Relaxed point defects in SiGe3Nb8Te16 (P-1)

Each is one defect in a periodic cell, named by the atoms that it adds and removes. Nearby atoms may have rearranged, and its site needn't be the most stable one. Unless it was free, the lattice is the bulk crystal's, which may come from another functional.

One Nb vacancy (Ge9Nb23Si3Te48, charge +1), relaxed in r2SCAN+rVV10:
83
Lattice="-9.377 -0.0276 6.1884 3.8635 -0.0395 12.3795 -1.7994 15.8503 6.1847" pbc="T T T"
Ge -0.911 3.829 3.109
Nb -1.103 9.194 3.766
Te -3.191 3.076 4.278
Te 0.338 3.062 5.333
Nb -1.628 5.205 5.537
Nb -1.622 13.195 5.554
Si -1.812 0.026 6.122
Ge -1.821 7.917 6.191
Nb -2.028 2.639 6.839
Nb -2.023 10.647 6.867
Te -4.036 4.846 6.966
Te -4.007 12.866 7.018
Te -4.145 0.83 7.399
Te -4.173 8.845 7.41
Te -7.955 4.824 8.049
Te -0.395 4.84 8.052
Te -8.018 0.764 8.337
Te -0.566 0.833 8.465
Te -8.067 8.83 8.504
Te -0.534 8.844 8.497
Nb -2.545 6.641 8.617
Nb -2.548 14.712 8.702
Ge -2.749 3.934 9.257
Ge -2.738 11.936 9.314
Nb -2.943 1.239 9.922
Nb -2.948 9.17 9.955
Te -4.957 6.976 10.065
Te -4.953 14.96 10.17
Te -5.102 3.027 10.494
Te 2.451 3.01 10.482
Te -5.087 10.949 10.509
Te -8.846 6.97 11.141
Te -1.307 6.974 11.147
Te -8.855 14.936 11.151
Te -1.32 14.954 11.245
Te -1.45 3.022 11.575
Te -1.446 10.937 11.591
Te -8.988 10.958 11.613
Nb -3.464 5.186 11.707
Nb -3.445 13.163 11.722
Ge -3.661 7.889 12.379
Nb -3.856 2.641 13.008
Nb -3.849 10.59 13.035
Te -5.876 4.832 13.167
Te 1.703 4.813 13.172
Te -5.856 12.77 13.185
Te 1.57 0.767 13.449
Te -5.982 0.83 13.54
Te -6.012 8.802 13.608
Te 1.525 8.818 13.609
Te -2.226 4.83 14.249
Te -9.787 12.828 14.271
Te -2.218 12.762 14.267
Te -2.378 0.812 14.608
Te -2.361 8.8 14.688
Nb -4.376 6.612 14.814
Nb -4.365 14.535 14.836
Ge -4.571 3.905 15.454
Ge -4.568 11.84 15.486
Nb -4.777 1.209 16.1
Nb -4.771 9.141 16.146
Te -6.786 6.956 16.265
Te 0.759 6.958 16.251
Te -6.767 14.933 16.322
Te 0.791 14.939 16.273
Te -6.926 10.925 16.694
Te 0.607 10.957 16.717
Te -3.142 6.953 17.35
Te -3.168 14.929 17.393
Te -3.28 2.978 17.751
Te -3.272 10.923 17.79
Nb -5.301 5.162 17.922
Nb -5.291 13.117 17.931
Si -5.498 -0.067 18.547
Ge -5.499 7.862 18.58
Si -5.475 15.803 18.558
Nb -5.689 2.544 19.193
Nb -5.689 10.568 19.23
Te -7.707 12.744 19.362
Te -4.049 12.734 20.455
Nb -6.216 6.584 20.998
Nb -6.199 14.514 20.988
Ge -6.417 11.829 21.68

One Nb vacancy (Ge9Nb23Si3Te48, charge -1), relaxed in r2SCAN+rVV10:
83
Lattice="-9.377 -0.0276 6.1884 3.8635 -0.0395 12.3795 -1.7994 15.8503 6.1847" pbc="T T T"
Ge -0.903 3.961 3.074
Nb -1.115 1.265 3.741
Nb -1.106 9.226 3.754
Te -3.267 3.039 4.295
Te 0.391 3.03 5.381
Nb -1.632 5.215 5.532
Nb -1.627 13.162 5.547
Ge -1.825 7.928 6.186
Nb -2.024 2.654 6.824
Nb -2.025 10.625 6.86
Te -4.043 4.851 6.977
Te -4.048 12.808 6.993
Te -4.155 0.837 7.384
Te -4.179 8.828 7.414
Te -7.935 4.839 8.037
Te -0.391 4.842 8.059
Te -8.089 0.839 8.434
Te -0.55 0.836 8.452
Te -8.117 8.777 8.458
Te -0.524 8.828 8.494
Nb -2.544 6.635 8.626
Nb -2.531 14.575 8.613
Ge -2.743 3.918 9.271
Ge -2.739 11.876 9.29
Nb -2.936 9.169 9.946
Nb -2.951 1.208 9.951
Te -4.955 6.981 10.077
Te -4.932 14.97 10.12
Te -5.101 3 10.486
Te 2.441 3.018 10.471
Te -5.09 10.956 10.506
Te -8.856 6.98 11.165
Te -1.298 6.975 11.154
Te -8.872 14.947 11.194
Te -1.319 14.962 11.183
Te -1.439 2.99 11.572
Te -9.001 10.973 11.614
Te -1.429 10.955 11.581
Nb -3.452 5.185 11.707
Nb -3.446 13.153 11.723
Ge -3.65 7.897 12.382
Si -3.635 15.824 12.369
Nb -3.854 2.64 13.014
Nb -3.84 10.61 13.036
Te 1.685 4.841 13.145
Te -5.857 12.792 13.141
Te -5.86 4.839 13.155
Te -5.988 0.843 13.549
Te 1.543 0.84 13.553
Te -5.991 8.822 13.601
Te 1.585 8.764 13.59
Te -2.216 4.825 14.236
Te -2.184 12.784 14.231
Te -9.755 12.778 14.266
Te -2.385 0.831 14.627
Te -2.353 8.812 14.68
Nb -4.369 6.621 14.834
Nb -4.35 14.524 14.8
Ge -4.573 3.915 15.456
Ge -4.562 11.852 15.486
Nb -4.787 1.211 16.11
Nb -4.76 9.207 16.142
Te -6.755 6.969 16.269
Te 0.747 6.97 16.27
Te -6.725 14.873 16.338
Te 0.768 14.945 16.312
Te -6.915 11.019 16.57
Te 0.611 10.968 16.72
Te -3.164 6.967 17.349
Te -3.201 14.869 17.389
Te -3.215 11.004 17.701
Te -3.281 2.976 17.754
Nb -5.292 5.171 17.885
Nb -5.32 12.992 18.043
Ge -5.505 8.031 18.59
Si -5.478 15.755 18.579
Nb -5.695 2.611 19.183
Te -7.749 12.786 19.394
Te -4.023 12.785 20.518
Nb -6.224 6.598 21.017
Nb -6.197 14.521 20.981
Ge -6.369 11.76 21.535
Si -7.314 15.776 24.735

One Nb vacancy (Ge9Nb23Si3Te48, charge -3), relaxed in r2SCAN+rVV10:
83
Lattice="-9.377 -0.0276 6.1884 3.8635 -0.0395 12.3795 -1.7994 15.8503 6.1847" pbc="T T T"
Ge -0.9 3.983 3.064
Nb -1.117 1.272 3.741
Nb -1.098 9.232 3.772
Te -3.269 3.042 4.296
Te 0.393 3.027 5.382
Nb -1.624 5.21 5.52
Nb -1.622 13.16 5.551
Ge -1.816 7.926 6.174
Nb -2.022 2.65 6.822
Nb -2.02 10.625 6.867
Te -4.034 4.852 6.966
Te -4.044 12.809 6.99
Te -4.154 0.829 7.381
Te -4.174 8.828 7.411
Te -0.385 4.839 8.049
Te -7.928 4.861 8.05
Te -8.088 0.851 8.437
Te -8.093 8.792 8.43
Te -0.556 0.819 8.452
Te -0.525 8.83 8.498
Nb -2.534 6.636 8.616
Nb -2.532 14.582 8.618
Ge -2.737 3.914 9.258
Ge -2.741 11.876 9.295
Nb -2.957 1.194 9.947
Nb -2.938 9.163 9.948
Te -4.948 6.979 10.063
Te -4.932 14.977 10.116
Te -5.101 2.992 10.473
Te 2.44 3.045 10.482
Te -5.091 10.953 10.506
Te -1.293 6.973 11.144
Te -8.841 6.997 11.153
Te -8.873 14.958 11.213
Te -1.324 14.966 11.184
Te -1.439 2.976 11.562
Te -8.983 10.958 11.626
Te -1.433 10.953 11.585
Nb -3.448 5.173 11.686
Nb -3.454 13.152 11.729
Ge -3.649 7.886 12.384
Si -3.639 15.818 12.372
Nb -3.854 2.631 12.999
Nb -3.848 10.602 13.038
Te -5.858 4.821 13.141
Te -5.865 12.783 13.142
Te 1.679 4.865 13.154
Te -5.989 0.847 13.557
Te 1.545 0.854 13.55
Te -6.001 8.811 13.597
Te 1.587 8.774 13.568
Te -2.211 4.808 14.219
Te -2.197 12.772 14.235
Te -9.758 12.779 14.269
Te -2.391 0.837 14.631
Te -2.355 8.809 14.683
Nb -4.36 6.603 14.8
Nb -4.36 14.506 14.806
Ge -4.569 3.923 15.454
Ge -4.575 11.81 15.507
Nb -4.79 1.227 16.123
Nb -4.77 9.118 16.127
Te -6.784 6.931 16.222
Te 0.757 6.993 16.252
Te -6.733 14.862 16.345
Te 0.767 14.955 16.331
Te -6.902 11.009 16.618
Te 0.603 10.954 16.723
Te -3.121 6.935 17.326
Te -3.209 14.856 17.396
Te -3.265 11 17.72
Te -3.281 2.997 17.762
Nb -5.287 5.2 17.879
Nb -5.331 12.991 18.066
Si -5.514 -0.06 18.557
Ge -5.497 8.128 18.559
Si -5.486 15.749 18.592
Nb -5.693 2.633 19.19
Te -7.761 12.807 19.428
Te -4.027 12.808 20.544
Nb -6.211 6.618 21.013
Nb -6.201 14.53 21.006
Ge -6.37 11.752 21.549

One Nb vacancy (Ge9Nb23Si3Te48, charge -2, atomic moments summing to 0.8 μB), relaxed in r2SCAN+rVV10:
83
Lattice="-9.377 -0.0276 6.1884 3.8635 -0.0395 12.3795 -1.7994 15.8503 6.1847" pbc="T T T"
Ge -0.9 3.972 3.069
Nb -1.115 1.268 3.74
Nb -1.102 9.23 3.766
Te -3.268 3.04 4.295
Te 0.394 3.027 5.382
Nb -1.627 5.211 5.527
Nb -1.624 13.161 5.551
Ge -1.82 7.926 6.181
Nb -2.022 2.652 6.823
Nb -2.022 10.625 6.865
Te -4.039 4.851 6.971
Te -4.047 12.808 6.992
Te -4.155 0.834 7.38
Te -4.177 8.827 7.412
Te -7.931 4.851 8.043
Te -0.386 4.84 8.055
Te -8.088 0.846 8.436
Te -8.108 8.78 8.445
Te -0.552 0.827 8.45
Te -0.524 8.83 8.496
Nb -2.539 6.635 8.62
Nb -2.532 14.579 8.616
Ge -2.739 3.915 9.264
Ge -2.741 11.877 9.292
Nb -2.954 1.2 9.947
Nb -2.937 9.165 9.946
Te -4.951 6.979 10.068
Te -4.932 14.974 10.117
Te -5.1 2.994 10.477
Te 2.439 3.028 10.478
Te -5.091 10.954 10.504
Te -1.294 6.973 11.148
Te -8.848 6.987 11.161
Te -8.873 14.953 11.205
Te -1.321 14.964 11.184
Te -1.438 2.982 11.566
Te -8.991 10.966 11.623
Te -1.431 10.954 11.582
Nb -3.45 5.178 11.696
Nb -3.451 13.153 11.726
Ge -3.649 7.892 12.382
Si -3.637 15.822 12.37
Nb -3.854 2.634 13.005
Nb -3.845 10.608 13.036
Te -5.858 4.827 13.146
Te -5.863 12.789 13.14
Te 1.681 4.852 13.151
Te -5.988 0.845 13.553
Te 1.544 0.849 13.551
Te -5.996 8.815 13.592
Te 1.589 8.766 13.582
Te -2.214 4.813 14.227
Te -2.191 12.778 14.233
Te -9.756 12.779 14.269
Te -2.388 0.834 14.628
Te -2.352 8.81 14.677
Nb -4.365 6.608 14.816
Nb -4.356 14.515 14.801
Ge -4.572 3.916 15.454
Ge -4.57 11.834 15.498
Nb -4.788 1.219 16.117
Nb -4.765 9.166 16.128
Te -6.762 6.948 16.247
Te 0.751 6.981 16.263
Te -6.729 14.869 16.341
Te 0.768 14.95 16.323
Te -6.911 11.019 16.595
Te 0.608 10.964 16.722
Te -3.151 6.948 17.333
Te -3.206 14.861 17.391
Te -3.243 11.008 17.711
Te -3.281 2.984 17.758
Nb -5.29 5.181 17.882
Nb -5.328 12.993 18.059
Si -5.515 -0.067 18.554
Ge -5.499 8.091 18.572
Si -5.482 15.753 18.586
Nb -5.693 2.621 19.186
Te -7.758 12.801 19.418
Te -4.024 12.803 20.538
Nb -6.218 6.606 21.019
Nb -6.199 14.527 20.996
Ge -6.367 11.756 21.542

One Si vacancy (Ge9Nb24Si2Te48, charge -4), relaxed in r2SCAN+rVV10:
83
Lattice="-9.377 -0.0276 6.1884 3.8635 -0.0395 12.3795 -1.7994 15.8503 6.1847" pbc="T T T"
Ge -0.904 3.926 3.079
Nb -1.097 9.182 3.748
Nb -1.121 1.272 3.763
Te -3.291 3.037 4.301
Te 0.404 3.024 5.401
Nb -1.627 5.196 5.522
Nb -1.599 13.135 5.5
Si -1.845 -0.016 6.189
Ge -1.82 7.907 6.18
Nb -2.03 2.66 6.83
Nb -2.018 10.608 6.848
Te -3.995 12.819 6.942
Te -4.044 4.856 6.969
Te -4.162 0.849 7.379
Te -4.18 8.828 7.407
Te -0.387 4.842 8.056
Te -7.923 4.856 8.069
Te -8.166 0.773 8.352
Te -0.55 0.844 8.446
Te -8.057 8.826 8.49
Te -0.53 8.824 8.498
Nb -2.543 6.635 8.62
Nb -2.557 14.554 8.727
Ge -2.746 3.926 9.271
Ge -2.737 11.892 9.273
Nb -2.948 1.239 9.931
Nb -2.945 9.174 9.942
Te -4.957 6.976 10.069
Te -4.95 14.991 10.137
Te -5.109 3.014 10.478
Te 2.456 3.007 10.537
Te -5.087 10.967 10.501
Te -8.843 6.964 11.158
Te -1.304 6.974 11.15
Te -8.964 15.001 11.213
Te -1.321 14.98 11.215
Te -1.429 3.011 11.567
Te -8.973 10.918 11.58
Te -1.444 10.958 11.578
Nb -3.462 5.182 11.712
Nb -3.464 13.171 11.761
Ge -3.655 7.89 12.372
Nb -3.844 2.61 12.984
Nb -3.847 10.598 13.033
Te -5.865 4.821 13.168
Te 1.668 4.86 13.166
Te -5.879 12.77 13.177
Te -5.987 0.8 13.532
Te 1.656 0.78 13.533
Te -6.005 8.806 13.595
Te 1.537 8.816 13.588
Te -2.22 4.813 14.243
Te -9.763 12.773 14.209
Te -2.199 12.765 14.267
Te -2.358 0.789 14.608
Te -2.352 8.805 14.677
Nb -4.363 6.606 14.802
Nb -4.361 14.542 14.814
Ge -4.57 3.887 15.471
Ge -4.564 11.855 15.474
Nb -4.751 1.226 16.019
Nb -4.765 9.145 16.125
Te -6.778 6.955 16.248
Te 0.753 6.954 16.254
Te -6.758 14.937 16.298
Te 0.859 15.007 16.395
Te -6.921 10.937 16.69
Te 0.617 10.922 16.676
Te -3.128 6.953 17.337
Te -3.148 14.932 17.366
Te -3.312 2.96 17.802
Te -3.265 10.926 17.775
Nb -5.289 5.171 17.897
Nb -5.279 13.121 17.915
Ge -5.487 7.872 18.566
Si -5.464 15.796 18.556
Nb -5.707 2.643 19.245
Nb -5.679 10.584 19.224
Te -7.711 12.755 19.345
Te -4.017 12.743 20.444
Nb -6.207 6.596 20.997
Nb -6.187 14.508 20.982
Ge -6.402 11.853 21.667

One interstitial Ge atom (Ge10Nb24Si3Te48, charge +4), relaxed in r2SCAN+rVV10:
85
Lattice="-9.377 -0.0276 6.1884 3.8635 -0.0395 12.3795 -1.7994 15.8503 6.1847" pbc="T T T"
Ge -0.976 3.901 3.116
Nb -1.125 1.246 3.747
Nb -1.107 9.161 3.797
Te -3.297 3.019 4.305
Te 0.389 3.02 5.384
Nb -1.628 5.205 5.537
Nb -1.621 13.177 5.548
Si -1.837 -0.023 6.187
Ge -1.803 7.906 6.242
Si -1.801 15.84 6.188
Nb -2.025 2.648 6.823
Nb -2.016 10.618 6.854
Te -4.041 4.845 6.993
Te -4.039 12.806 6.978
Te -4.156 0.847 7.366
Te -4.171 8.828 7.406
Te -7.912 4.743 8.145
Te -0.394 4.826 8.068
Te -8.092 0.828 8.442
Te -0.539 0.846 8.438
Te -0.519 8.837 8.508
Nb -2.534 6.628 8.627
Te -7.97 9.077 8.627
Nb -2.532 14.564 8.628
Ge -2.742 3.918 9.277
Ge -2.739 11.886 9.281
Nb -2.944 1.239 9.929
Nb -2.943 9.176 9.933
Te -4.959 6.971 10.056
Te -4.937 14.958 10.123
Te -5.105 3.005 10.486
Te 2.437 2.983 10.476
Te -5.083 10.978 10.492
Te -8.83 6.952 11.196
Te -1.305 6.976 11.155
Te -8.855 14.946 11.193
Te -1.318 14.954 11.191
Te -1.438 3 11.577
Te -8.982 10.936 11.606
Te -1.438 10.96 11.565
Nb -3.461 5.186 11.704
Nb -3.451 13.155 11.736
Ge -3.67 7.898 12.32
Si -3.675 -0.036 12.368
Nb -3.853 2.627 13.01
Nb -3.848 10.599 13.023
Te -5.87 4.839 13.144
Te 1.671 4.827 13.149
Te -5.866 12.785 13.175
Te -5.996 0.831 13.553
Te 1.545 0.826 13.552
Te -6.021 8.824 13.552
Te 1.345 8.742 13.721
Te -2.206 4.848 14.226
Te -9.75 12.77 14.261
Te -2.181 12.783 14.256
Te -2.372 0.805 14.618
Te -2.302 8.821 14.6
Nb -4.367 6.643 14.762
Nb -4.351 14.557 14.811
Nb 3.082 6.552 14.932
Ge -4.524 3.875 15.424
Ge -4.505 11.903 15.443
Nb -4.694 9.212 16.007
Nb -4.774 1.206 16.119
Te -6.88 6.705 16.123
Te 0.692 6.945 16.341
Te -6.76 14.946 16.304
Te 0.762 14.959 16.316
Te -6.937 11.026 16.611
Te 0.598 10.918 16.708
Te -2.951 7.024 17.214
Te -3.159 14.936 17.385
Te -3.25 2.968 17.765
Nb -5.259 5.085 17.839
Te -3.28 10.938 17.784
Ge -6.409 8.466 17.936
Nb -5.299 13.138 17.944
Nb -5.69 2.597 19.182
Ge -4.544 7.243 19.216
Nb -5.724 10.651 19.286
Te -7.737 12.767 19.363
Te -4.044 12.785 20.459
Nb -6.212 14.532 21.006
Ge -6.459 11.862 21.7

One interstitial Ge atom (Ge10Nb24Si3Te48, charge -2), loosely relaxed in r2SCAN+rVV10:
85
Lattice="-9.377 -0.0276 6.1884 3.8635 -0.0395 12.3795 -1.7994 15.8503 6.1847" pbc="T T T"
Ge -0.929 3.942 3.074
Nb -1.122 9.184 3.746
Nb -1.082 1.248 3.753
Te -3.258 3.012 4.311
Te 0.413 3.037 5.366
Nb -1.605 5.203 5.525
Nb -1.617 13.175 5.565
Ge -1.8 7.927 6.211
Si -1.817 15.828 6.191
Nb -1.994 2.654 6.816
Nb -1.978 10.608 6.902
Te -4.007 4.873 6.998
Te -3.983 12.768 7.083
Te -4.131 0.849 7.296
Te -4.095 8.848 7.566
Te -7.97 4.84 8.041
Te -0.33 4.809 8.039
Te -8.077 0.865 8.405
Te -0.36 8.78 8.441
Te -0.564 0.854 8.474
Te -8.11 8.818 8.463
Nb -2.436 6.614 8.647
Nb -2.457 14.56 8.658
Ge -2.709 3.928 9.268
Ge -2.67 11.848 9.416
Te -6.356 11.391 9.497
Nb -3.015 1.246 9.895
Nb -2.658 9.112 10.024
Te -4.81 7.045 10.162
Te -4.835 14.877 10.172
Te -5.115 3.095 10.444
Te 2.376 3.025 10.488
Ge -4.452 10.788 10.869
Te -8.842 6.969 11.112
Te -8.901 14.962 11.122
Te -1.128 6.853 11.177
Te -1.209 15.024 11.197
Te -1.475 2.933 11.588
Te -9.006 10.939 11.581
Nb -3.386 5.182 11.734
Te -1.197 10.953 11.681
Nb -3.233 13.148 11.823
Si -3.848 -0.034 12.302
Si -3.57 15.814 12.383
Ge -3.41 7.891 12.467
Nb -3.918 2.641 12.985
Te -5.835 4.906 13.139
Te -5.707 12.671 13.063
Te 1.612 4.808 13.163
Nb -3.591 10.56 13.212
Te -6.118 0.897 13.547
Te 1.541 0.79 13.595
Te -5.832 8.811 13.575
Te 1.459 8.798 13.608
Te -9.698 12.76 14.245
Te -2.211 4.738 14.292
Te -2.131 12.832 14.4
Te -2.495 0.799 14.577
Nb -4.305 6.607 14.85
Nb -4.379 14.546 14.791
Te -2.226 8.743 14.883
Ge -4.62 3.912 15.449
Ge -4.559 11.851 15.484
Nb -4.87 1.227 16.111
Te -6.765 6.965 16.221
Nb -4.741 9.134 16.172
Te -6.868 14.98 16.161
Te 0.734 6.941 16.306
Te 0.673 14.954 16.374
Te -6.951 10.886 16.631
Te 0.603 10.934 16.767
Te -3.167 6.917 17.431
Te -3.294 14.953 17.377
Te -3.327 2.971 17.745
Nb -5.486 13.161 17.799
Nb -5.351 5.15 17.898
Te -3.348 10.967 17.851
Ge -5.553 7.863 18.589
Nb -5.737 2.602 19.191
Nb -5.794 10.596 19.212
Te -7.834 12.761 19.334
Te -4.277 12.996 20.216
Nb -6.28 6.574 20.982
Nb -6.375 14.574 20.971
Ge -6.476 11.844 21.655

One interstitial Ge atom (Ge10Nb24Si3Te48, charge +3, atomic moments summing to 0.8 μB), loosely relaxed in r2SCAN+rVV10:
85
Lattice="-9.377 -0.0276 6.1884 3.8635 -0.0395 12.3795 -1.7994 15.8503 6.1847" pbc="T T T"
Ge -0.973 3.903 3.115
Nb -1.125 1.246 3.747
Nb -1.109 9.176 3.778
Te -3.295 3.02 4.305
Te 0.389 3.02 5.383
Nb -1.63 5.208 5.539
Nb -1.625 13.168 5.547
Si -1.837 -0.023 6.187
Ge -1.8 7.909 6.222
Si -1.801 15.833 6.185
Nb -2.025 2.653 6.823
Nb -2.019 10.616 6.851
Te -4.044 4.847 6.989
Te -4.042 12.802 6.984
Te -4.156 0.848 7.364
Te -4.169 8.822 7.405
Te -7.913 4.725 8.135
Te -0.39 4.832 8.062
Te -8.092 0.821 8.443
Te -0.538 0.848 8.435
Te -0.521 8.832 8.501
Nb -2.534 6.628 8.625
Te -7.96 9.098 8.628
Nb -2.533 14.561 8.629
Ge -2.74 3.925 9.274
Ge -2.739 11.88 9.283
Nb -2.945 1.243 9.928
Nb -2.942 9.177 9.932
Te -4.956 6.974 10.06
Te -4.938 14.959 10.124
Te -5.103 3.011 10.482
Te 2.438 2.973 10.472
Te -5.086 10.973 10.497
Te -8.833 6.959 11.171
Te -1.306 6.981 11.153
Te -8.86 14.944 11.194
Te -1.32 14.953 11.192
Te -1.435 3.004 11.571
Te -8.985 10.944 11.605
Te -1.437 10.958 11.57
Nb -3.459 5.189 11.706
Nb -3.453 13.152 11.737
Ge -3.673 7.896 12.335
Si -3.675 -0.028 12.372
Nb -3.851 2.638 13.008
Nb -3.849 10.597 13.021
Te -5.869 4.833 13.141
Te 1.671 4.812 13.144
Te -5.867 12.785 13.176
Te -5.991 0.835 13.552
Te 1.543 0.821 13.553
Te -6.02 8.818 13.572
Te 1.34 8.765 13.706
Te -2.197 4.843 14.225
Te -9.751 12.766 14.262
Te -2.186 12.78 14.256
Te -2.375 0.81 14.618
Te -2.317 8.826 14.619
Nb -4.367 6.628 14.775
Nb -4.352 14.558 14.811
Nb 3.083 6.536 14.906
Ge -4.522 3.887 15.435
Ge -4.514 11.9 15.446
Nb -4.701 9.225 16.033
Nb -4.776 1.205 16.121
Te -6.885 6.7 16.131
Te 0.705 6.941 16.321
Te -6.76 14.953 16.303
Te 0.763 14.956 16.316
Te -6.937 11.038 16.627
Te 0.586 10.921 16.709
Te -2.946 7.002 17.218
Te -3.156 14.944 17.383
Te -3.248 2.951 17.764
Te -3.281 10.951 17.79
Nb -5.263 5.069 17.858
Nb -5.297 13.15 17.942
Ge -6.377 8.401 17.98
Nb -5.692 2.586 19.183
Ge -4.524 7.28 19.21
Nb -5.725 10.665 19.266
Te -7.739 12.786 19.362
Te -4.047 12.794 20.463
Nb -6.212 14.533 21.005
Ge -6.465 11.851 21.689

One interstitial Ge atom (Ge10Nb24Si3Te48, charge -1, atomic moments summing to 0.8 μB), loosely relaxed in r2SCAN+rVV10:
85
Lattice="-9.377 -0.0276 6.1884 3.8635 -0.0395 12.3795 -1.7994 15.8503 6.1847" pbc="T T T"
Ge -0.933 3.94 3.072
Nb -1.131 9.176 3.748
Nb -1.086 1.251 3.75
Te -3.264 3.01 4.308
Te 0.411 3.036 5.364
Nb -1.613 5.2 5.524
Nb -1.622 13.171 5.564
Ge -1.811 7.918 6.209
Nb -1.998 2.653 6.814
Nb -1.988 10.606 6.9
Te -4.01 4.867 7
Te -3.987 12.783 7.074
Te -4.133 0.846 7.308
Te -4.11 8.839 7.545
Te -7.973 4.837 8.044
Te -0.338 4.809 8.036
Te -8.078 0.864 8.407
Te -0.373 8.786 8.44
Te -0.556 0.861 8.47
Te -8.131 8.773 8.459
Nb -2.443 6.613 8.646
Nb -2.459 14.566 8.653
Ge -2.712 3.928 9.271
Ge -2.653 11.858 9.389
Te -6.396 11.26 9.475
Nb -3.002 1.249 9.901
Nb -2.681 9.123 9.998
Te -4.822 7.036 10.15
Te -4.838 14.885 10.174
Te 2.381 3.027 10.485
Te -5.112 3.088 10.452
Ge -4.452 10.815 10.852
Te -8.851 6.961 11.123
Te -8.902 14.963 11.141
Te -1.146 6.869 11.172
Te -1.215 15.025 11.2
Te -1.471 2.944 11.592
Te -9.019 10.922 11.595
Nb -3.392 5.184 11.735
Te -1.217 10.953 11.669
Nb -3.243 13.154 11.824
Si -3.821 -0.025 12.316
Si -3.573 15.82 12.388
Ge -3.434 7.892 12.451
Nb -3.909 2.644 12.991
Te -5.838 4.905 13.142
Te -5.715 12.688 13.083
Te 1.612 4.81 13.159
Nb -3.607 10.581 13.209
Te -6.1 0.889 13.549
Te 1.537 0.794 13.591
Te -5.84 8.824 13.576
Te 1.466 8.799 13.606
Te -9.697 12.764 14.242
Te -2.21 4.75 14.29
Te -2.124 12.833 14.39
Te -2.478 0.81 14.592
Nb -4.309 6.609 14.845
Nb -4.367 14.55 14.8
Te -2.234 8.748 14.857
Ge -4.614 3.915 15.452
Ge -4.546 11.855 15.496
Nb -4.862 1.23 16.113
Te -6.77 6.964 16.214
Nb -4.737 9.139 16.167
Te -6.847 14.974 16.188
Te 0.725 6.936 16.301
Te 0.682 14.955 16.369
Te -6.938 10.9 16.645
Te 0.598 10.933 16.756
Te -3.164 6.922 17.423
Te -3.269 14.963 17.38
Te -3.323 2.975 17.75
Nb -5.443 13.16 17.818
Nb -5.347 5.153 17.898
Te -3.332 10.952 17.856
Ge -5.565 7.862 18.563
Si 2.041 15.796 18.569
Nb -5.736 2.604 19.189
Nb -5.775 10.595 19.222
Te -7.806 12.77 19.338
Te -4.241 12.999 20.248
Nb -6.283 6.567 20.99
Nb -6.349 14.573 20.985
Ge -6.479 11.84 21.662

One interstitial Nb atom (Ge9Nb25Si3Te48, charge +1, atomic moments summing to 1.7 μB), relaxed in r2SCAN+rVV10:
85
Lattice="-9.377 -0.0276 6.1884 3.8635 -0.0395 12.3795 -1.7994 15.8503 6.1847" pbc="T T T"
Ge -0.918 3.962 3.068
Nb -1.122 9.179 3.747
Nb -1.146 1.279 3.765
Te -3.292 3.056 4.32
Te 0.388 3.055 5.372
Nb -1.646 5.222 5.513
Nb -1.66 13.181 5.534
Ge -1.863 7.917 6.175
Si -1.748 0.002 6.27
Nb -2.016 2.675 6.815
Nb -2.085 10.61 6.851
Te -4.09 12.762 6.907
Te -4.057 4.853 6.978
Te -4.126 0.842 7.389
Te -4.226 8.809 7.413
Te -0.399 4.875 8.043
Te -7.932 4.818 8.058
Te -8.143 0.818 8.437
Te -0.501 0.875 8.429
Te -8.069 8.804 8.516
Te -0.57 8.844 8.486
Nb -2.565 6.643 8.619
Nb -2.655 14.583 8.6
Ge -2.744 3.941 9.258
Ge -2.809 11.886 9.325
Nb -2.917 1.261 9.939
Nb -2.982 9.173 9.946
Te -4.973 6.966 10.081
Te -5.024 15.053 10.243
Te 2.455 3.029 10.441
Te -5.092 3.003 10.5
Te -5.138 10.955 10.549
Te -1.308 6.995 11.139
Te -1.344 14.949 11.147
Te -8.862 6.978 11.161
Te -8.881 14.949 11.23
Te -1.406 3.031 11.557
Te -9.039 10.947 11.61
Te -1.456 10.959 11.56
Nb -3.447 5.189 11.703
Nb -3.485 13.156 11.756
Si -3.712 -0.038 12.351
Ge -3.657 7.895 12.376
Nb -3.81 2.633 12.992
Te 1.676 4.85 13.124
Nb -3.843 10.6 13.054
Te -5.846 4.824 13.17
Te -5.87 12.785 13.218
Te -5.957 0.821 13.534
Te 1.508 0.949 13.598
Te -5.996 8.815 13.629
Te 1.546 8.804 13.571
Te -2.185 4.829 14.232
Te -2.167 12.769 14.234
Te -9.851 12.772 14.257
Te -2.335 0.807 14.6
Te -2.335 8.802 14.675
Nb -4.343 6.612 14.81
Nb -4.317 14.527 14.824
Ge -4.524 3.907 15.447
Ge -4.514 11.851 15.505
Nb -4.772 1.208 16.117
Nb -4.733 9.148 16.146
Te 0.73 6.954 16.228
Te -6.759 6.959 16.251
Te -6.72 14.927 16.307
Te 0.775 14.963 16.269
Te 0.566 10.908 16.655
Te -6.875 10.957 16.703
Te -3.108 6.941 17.345
Te -3.114 14.97 17.355
Te -3.263 2.952 17.781
Te -3.24 10.913 17.809
Nb -5.273 5.154 17.887
Nb -5.232 13.134 17.974
Ge -5.468 7.859 18.563
Si 2.06 15.804 18.55
Nb -5.708 2.613 19.158
Nb -5.661 10.568 19.235
Te -7.679 12.759 19.34
Nb -2.083 14.669 19.967
Te -4.042 12.668 20.584
Nb -6.215 6.583 20.993
Nb -6.184 14.503 21.02
Ge -6.521 11.806 21.691
